Relaxed structures: Pm-3m ZrIr3(100) on P-4m2 CdZnTe2(001) [zincblende (100)]

5 cells of ZrIr3(100) on 4 of CdZnTe2(001), with [02-1] along [010]; the film is strained by +0.5% and +0.5% in the plane and −0.3% along its normal. The learned potential PET-MAD placed the film on the substrate, for up to three pairs of terminations. DFT then relaxed up to 6 Å on each side of the interface, with the rest of the substrate held and the rest of the film rigid, and the same atoms of each slab alone.

The interface (16 Cd, 45 Ir, 32 Te, 16 Zn and 15 Zr atoms), relaxed in r2SCAN+rVV10:
124
Lattice="0 8.861 0 -8.861 0 0 0 0 48" pbc="T T F"
Te -2.208 0.237 7.031
Zn -6.643 2.222 7.026
Te -2.206 4.206 7.027
Te -6.639 4.668 7.031
Zn -2.213 6.652 7.026
Te -6.636 8.637 7.027
Cd -8.853 4.429 8.812
Cd -4.42 4.427 8.809
Cd -8.851 8.857 8.809
Cd -4.422 8.859 8.812
Te -8.853 2.212 10.553
Te -4.438 2.214 10.554
Te -4.422 6.643 10.553
Te -0.008 6.645 10.554
Zn -6.646 2.215 12.003
Zn -2.215 2.215 12.003
Zn -6.646 6.646 12.003
Zn -2.215 6.646 12.003
Te -6.646 0 13.466
Te -2.215 0 13.466
Te -6.646 4.431 13.466
Te -2.215 4.431 13.466
Cd -4.431 0 15.194
Cd 0 0 15.194
Cd -4.431 4.431 15.194
Cd 0 4.431 15.194
Te -4.431 2.215 16.921
Te 0 2.215 16.921
Te -4.431 6.646 16.921
Te 0 6.646 16.921
Zn -6.646 2.215 18.384
Zn -2.215 2.215 18.384
Zn -6.646 6.646 18.384
Zn -2.215 6.646 18.384
Te -6.646 0 19.847
Te -2.215 0 19.847
Te -6.646 4.431 19.847
Te -2.215 4.431 19.847
Cd -4.431 0 21.574
Cd 0 0 21.574
Cd -4.431 4.431 21.574
Cd 0 4.431 21.574
Te -4.431 2.215 23.302
Te 0 2.215 23.302
Te -4.431 6.646 23.302
Te 0 6.646 23.302
Zn -6.646 2.215 24.765
Zn -2.215 2.215 24.765
Zn -6.646 6.646 24.765
Zn -2.215 6.646 24.765
Te -6.294 4.424 26.142
Te -1.921 0.014 26.184
Te -2.349 4.434 26.265
Te -6.762 8.847 26.287
Cd -8.666 4.363 27.469
Cd -4.252 8.63 27.61
Te -0.343 1.913 28.937
Te -4.826 6.119 28.996
Cd -2.489 4.118 29.146
Cd -6.976 8.523 29.122
Te -5.874 2.585 29.5
Te -1.451 7.05 29.458
Zn -3.138 1.397 29.57
Zn -7.609 5.842 29.588
Ir -5.015 0.649 31.143
Ir -7.713 1.53 31.143
Ir -1.471 2.442 31.247
Ir -4.119 3.351 31.239
Ir -0.576 5.085 31.188
Ir -3.256 6.007 31.179
Ir -6.787 4.209 31.292
Ir -5.891 6.925 31.258
Ir -8.542 7.762 31.258
Ir -2.365 8.639 31.298
Ir -3.257 1.581 33.123
Ir -8.56 3.332 33.126
Ir -5.024 5.105 33.124
Ir -1.474 6.857 33.137
Ir -6.783 8.671 33.127
Zr -0.6 0.671 33.175
Zr -5.897 2.415 33.164
Zr -2.339 4.238 33.178
Zr -7.695 6.02 33.185
Zr -4.124 7.753 33.172
Ir -5.018 0.678 35.126
Ir -7.673 1.565 35.125
Ir -1.47 2.448 35.115
Ir -4.135 3.334 35.119
Ir -6.785 4.215 35.115
Ir -0.583 5.103 35.12
Ir -3.245 5.988 35.122
Ir -5.904 6.87 35.12
Ir -8.558 7.767 35.122
Ir -2.361 8.648 35.116
Zr -0.587 0.675 37.048
Zr -5.904 2.447 37.048
Zr -2.359 4.219 37.048
Zr -7.676 5.991 37.048
Zr -4.132 7.763 37.048
Ir -3.243 1.559 37.091
Ir -8.56 3.331 37.091
Ir -5.016 5.103 37.091
Ir -1.471 6.876 37.091
Ir -6.788 8.648 37.091
Ir -5.012 0.673 39.062
Ir -7.672 1.559 39.06
Ir -1.467 2.445 39.062
Ir -4.128 3.331 39.06
Ir -6.784 4.217 39.062
Ir -0.584 5.103 39.06
Ir -3.239 5.989 39.062
Ir -5.9 6.876 39.06
Ir -8.556 7.762 39.062
Ir -2.356 8.648 39.06
Ir -3.24 1.558 40.942
Ir -8.556 3.33 40.942
Ir -5.012 5.103 40.942
Ir -1.467 6.875 40.942
Ir -6.784 8.647 40.942
Zr -0.584 0.674 40.989
Zr -5.901 2.446 40.989
Zr -2.356 4.219 40.989
Zr -7.673 5.991 40.989
Zr -4.128 7.763 40.989

The strained slab of Pm-3m ZrIr3(100) alone (45 Ir and 15 Zr atoms), relaxed in r2SCAN+rVV10:
60
Lattice="0 8.861 0 -8.861 0 0 0 0 23.04" pbc="T T F"
Ir -5.018 0.679 6.666
Ir -7.676 1.566 6.666
Ir -1.474 2.451 6.666
Ir -4.131 3.338 6.666
Ir -6.79 4.223 6.666
Ir -0.587 5.11 6.666
Ir -3.246 5.995 6.666
Ir -5.904 6.883 6.666
Ir -8.563 7.768 6.666
Ir -2.359 8.655 6.666
Zr -0.587 0.679 8.532
Ir -3.246 1.565 8.52
Zr -5.904 2.452 8.532
Ir -8.562 3.338 8.52
Zr -2.36 4.224 8.532
Ir -5.018 5.11 8.52
Zr -7.676 5.996 8.532
Ir -1.473 6.882 8.52
Zr -4.132 7.768 8.532
Ir -6.79 8.654 8.52
Ir -5.018 0.68 10.511
Ir -7.677 1.566 10.511
Ir -1.474 2.452 10.511
Ir -4.132 3.338 10.511
Ir -6.791 4.224 10.511
Ir -0.588 5.11 10.511
Ir -3.246 5.996 10.511
Ir -5.904 6.883 10.511
Ir -8.563 7.769 10.511
Ir -2.36 8.655 10.511
Zr -0.59 0.681 12.427
Zr -5.906 2.453 12.427
Zr -2.362 4.225 12.427
Zr -7.678 5.998 12.427
Zr -4.134 7.77 12.427
Ir -3.246 1.565 12.47
Ir -8.562 3.337 12.47
Ir -5.018 5.11 12.47
Ir -1.474 6.882 12.47
Ir -6.79 8.654 12.47
Ir -5.014 0.679 14.441
Ir -7.675 1.565 14.44
Ir -1.47 2.451 14.441
Ir -4.13 3.337 14.44
Ir -6.786 4.224 14.441
Ir -0.586 5.11 14.44
Ir -3.242 5.996 14.441
Ir -5.902 6.882 14.44
Ir -8.558 7.768 14.441
Ir -2.358 8.654 14.44
Ir -3.242 1.564 16.321
Ir -8.559 3.337 16.321
Ir -5.014 5.109 16.321
Ir -1.47 6.881 16.321
Ir -6.786 8.653 16.321
Zr -0.586 0.68 16.368
Zr -5.903 2.453 16.368
Zr -2.358 4.225 16.368
Zr -7.675 5.997 16.368
Zr -4.131 7.769 16.368

The interface (16 Cd, 45 Ir, 32 Te, 16 Zn and 15 Zr atoms), relaxed in r2SCAN+rVV10:
124
Lattice="0 8.861 0 -8.861 0 0 0 0 48" pbc="T T F"
Te -2.208 0.237 6.548
Zn -6.643 2.222 6.543
Te -2.206 4.206 6.545
Te -6.639 4.668 6.548
Zn -2.213 6.652 6.543
Te -6.636 8.637 6.545
Cd -8.853 4.429 8.329
Cd -4.42 4.427 8.326
Cd -8.851 8.857 8.326
Cd -4.422 8.859 8.329
Te -8.853 2.212 10.07
Te -4.438 2.214 10.072
Te -4.422 6.643 10.07
Te -0.008 6.645 10.072
Zn -6.646 2.215 11.521
Zn -2.215 2.215 11.521
Zn -6.646 6.646 11.521
Zn -2.215 6.646 11.521
Te -6.646 0 12.984
Te -2.215 0 12.984
Te -6.646 4.431 12.984
Te -2.215 4.431 12.984
Cd -4.431 0 14.711
Cd 0 0 14.711
Cd -4.431 4.431 14.711
Cd 0 4.431 14.711
Te -4.431 2.215 16.438
Te 0 2.215 16.438
Te -4.431 6.646 16.438
Te 0 6.646 16.438
Zn -6.646 2.215 17.901
Zn -2.215 2.215 17.901
Zn -6.646 6.646 17.901
Zn -2.215 6.646 17.901
Te -6.646 0 19.364
Te -2.215 0 19.364
Te -6.646 4.431 19.364
Te -2.215 4.431 19.364
Cd -4.431 0 21.092
Cd 0 0 21.092
Cd -4.431 4.431 21.092
Cd 0 4.431 21.092
Te -4.431 2.215 22.819
Te 0 2.215 22.819
Te -4.431 6.646 22.819
Te 0 6.646 22.819
Zn -6.646 2.215 24.282
Zn -2.215 2.215 24.282
Zn -6.646 6.646 24.282
Zn -2.215 6.646 24.282
Te -6.699 4.488 25.749
Te -6.655 8.825 25.695
Te -2.382 8.846 25.739
Te -2.319 4.428 25.832
Cd -0.125 0.101 27.285
Cd -0.109 4.849 27.558
Cd -4.613 8.42 27.553
Cd -4.566 4.219 27.657
Te -8.138 2.374 28.65
Te -3.438 6.449 29.26
Te -4.246 1.699 29.414
Te -8.277 7.189 29.428
Zn -6.2 5.128 29.64
Zn -1.621 2.617 29.731
Zr -7.91 2.149 31.648
Zr -2.579 0.356 31.738
Zr -4.338 3.932 31.739
Zr -0.826 5.641 31.726
Zr -6.103 7.45 31.728
Ir -5.261 1.252 31.795
Ir -3.463 6.582 31.798
Ir -8.774 8.338 31.793
Ir -6.999 4.771 31.892
Ir -1.679 3.036 32.064
Ir -6.999 0.358 33.652
Ir -0.772 1.195 33.674
Ir -3.498 2.123 33.679
Ir -6.117 3.024 33.675
Ir -8.759 3.911 33.721
Ir -2.6 4.845 33.71
Ir -5.22 5.702 33.697
Ir -7.893 6.569 33.661
Ir -1.69 7.447 33.666
Ir -4.345 8.348 33.675
Zr -2.568 0.362 35.675
Ir -5.235 1.255 35.686
Zr -7.887 2.126 35.677
Ir -1.699 3.021 35.691
Zr -4.356 3.916 35.683
Ir -7.002 4.801 35.693
Zr -0.802 5.69 35.681
Ir -3.463 6.579 35.702
Zr -6.121 7.465 35.673
Ir -8.777 8.336 35.695
Ir -7.01 0.368 37.623
Ir -0.807 1.253 37.623
Ir -3.465 2.14 37.623
Ir -6.124 3.025 37.623
Ir -8.782 3.912 37.623
Ir -2.579 4.797 37.623
Ir -5.237 5.685 37.623
Ir -7.896 6.569 37.623
Ir -1.693 7.457 37.623
Ir -4.352 8.342 37.623
Zr -2.578 0.369 39.578
Ir -5.238 1.253 39.619
Zr -7.894 2.142 39.578
Ir -1.693 3.025 39.619
Zr -4.35 3.914 39.578
Ir -7.01 4.797 39.619
Zr -0.806 5.686 39.578
Ir -3.465 6.57 39.619
Zr -6.122 7.458 39.578
Ir -8.782 8.342 39.619
Ir -7.008 0.365 41.447
Ir -0.803 1.251 41.447
Ir -3.463 2.137 41.447
Ir -6.12 3.023 41.447
Ir -8.78 3.909 41.447
Ir -2.575 4.796 41.447
Ir -5.235 5.682 41.447
Ir -7.892 6.568 41.447
Ir -1.691 7.454 41.447
Ir -4.348 8.34 41.447

The strained slab of Pm-3m ZrIr3(100) alone (45 Ir and 15 Zr atoms), relaxed in r2SCAN+rVV10:
60
Lattice="0 8.861 0 -8.861 0 0 0 0 23.04" pbc="T T F"
Zr -2.579 0.376 6.717
Zr -7.896 2.148 6.717
Zr -4.351 3.92 6.717
Zr -0.807 5.693 6.716
Zr -6.124 7.465 6.717
Ir -5.237 1.262 6.768
Ir -1.693 3.034 6.768
Ir -7.009 4.806 6.768
Ir -3.465 6.578 6.768
Ir -8.781 8.35 6.768
Ir -7.009 0.376 8.618
Ir -0.807 1.262 8.618
Ir -3.465 2.148 8.618
Ir -6.123 3.034 8.618
Ir -8.781 3.92 8.618
Ir -2.579 4.806 8.618
Ir -5.237 5.692 8.618
Ir -7.895 6.578 8.618
Ir -1.693 7.464 8.618
Ir -4.351 8.35 8.618
Zr -2.579 0.376 10.61
Ir -5.237 1.262 10.601
Zr -7.896 2.148 10.61
Ir -1.692 3.034 10.601
Zr -4.351 3.92 10.61
Ir -7.009 4.806 10.601
Zr -0.807 5.692 10.61
Ir -3.465 6.578 10.601
Zr -6.123 7.465 10.61
Ir -8.781 8.35 10.601
Ir -7.009 0.376 12.543
Ir -0.807 1.261 12.543
Ir -3.465 2.148 12.543
Ir -6.123 3.033 12.543
Ir -8.781 3.921 12.543
Ir -2.579 4.806 12.543
Ir -5.237 5.693 12.543
Ir -7.896 6.578 12.543
Ir -1.693 7.465 12.543
Ir -4.351 8.35 12.543
Zr -2.577 0.378 14.498
Ir -5.237 1.261 14.539
Zr -7.894 2.15 14.498
Ir -1.693 3.034 14.539
Zr -4.35 3.922 14.498
Ir -7.009 4.806 14.539
Zr -0.805 5.694 14.498
Ir -3.465 6.578 14.539
Zr -6.122 7.466 14.498
Ir -8.782 8.35 14.539
Ir -7.007 0.373 16.367
Ir -0.803 1.26 16.367
Ir -3.463 2.146 16.367
Ir -6.119 3.032 16.367
Ir -8.779 3.918 16.367
Ir -2.575 4.804 16.367
Ir -5.235 5.69 16.367
Ir -7.891 6.576 16.367
Ir -1.69 7.462 16.367
Ir -4.347 8.348 16.367
